Relaxed crystal structures

K2H (P-3m1), relaxed in r2SCAN:
{"group": "P-3m1", "cell": {"a": 4.162, "c": 7.466}, "sites": [["H", "1a", 0, 0, 0], ["K", "2d", "1/3", "2/3", 0.2214]]}

K3H2 (P-3m1), relaxed in r2SCAN:
{"group": "P-3m1", "cell": {"a": 4.105, "c": 10.671}, "sites": [["K", "1a", 0, 0, 0], ["H", "2d", "1/3", "2/3", 0.1514], ["K", "2d", "2/3", "1/3", 0.3063]]}

K2F (P-3m1), relaxed in r2SCAN:
{"group": "P-3m1", "cell": {"a": 3.985, "c": 7.1}, "sites": [["F", "1a", 0, 0, 0], ["K", "2d", "1/3", "2/3", 0.2103]]}

K2YO2 (P-3m1), relaxed in r2SCAN:
{"group": "P-3m1", "cell": {"a": 3.524, "c": 10.227}, "sites": [["Y", "1a", 0, 0, 0], ["O", "2d", "1/3", "2/3", 0.1106], ["K", "2d", "2/3", "1/3", 0.3009]]}

K2Na5F (P-3m1), relaxed in r2SCAN:
{"group": "P-3m1", "cell": {"a": 3.868, "c": 22.434}, "sites": [["F", "1a", 0, 0, 0], ["K", "2d", "1/3", "2/3", 0.0683], ["Na", "2d", "2/3", "1/3", 0.2284], ["Na", "2d", "1/3", "2/3", 0.3645], ["Na", "1b", 0, 0, 0.5]]}

K2LaS2 (P-3m1), relaxed in r2SCAN:
{"group": "P-3m1", "cell": {"a": 4.289, "c": 11.516}, "sites": [["La", "1a", 0, 0, 0], ["S", "2d", "1/3", "2/3", 0.1358], ["K", "2d", "2/3", "1/3", 0.3149]]}

K3La2O4 (P-3m1), relaxed in r2SCAN:
{"group": "P-3m1", "cell": {"a": 3.741, "c": 16.517}, "sites": [["K", "1a", 0, 0, 0], ["O", "2d", "1/3", "2/3", 0.1152], ["La", "2d", "2/3", "1/3", 0.1873], ["O", "2c", 0, 0, 0.2596], ["K", "2d", "1/3", "2/3", 0.3761]]}
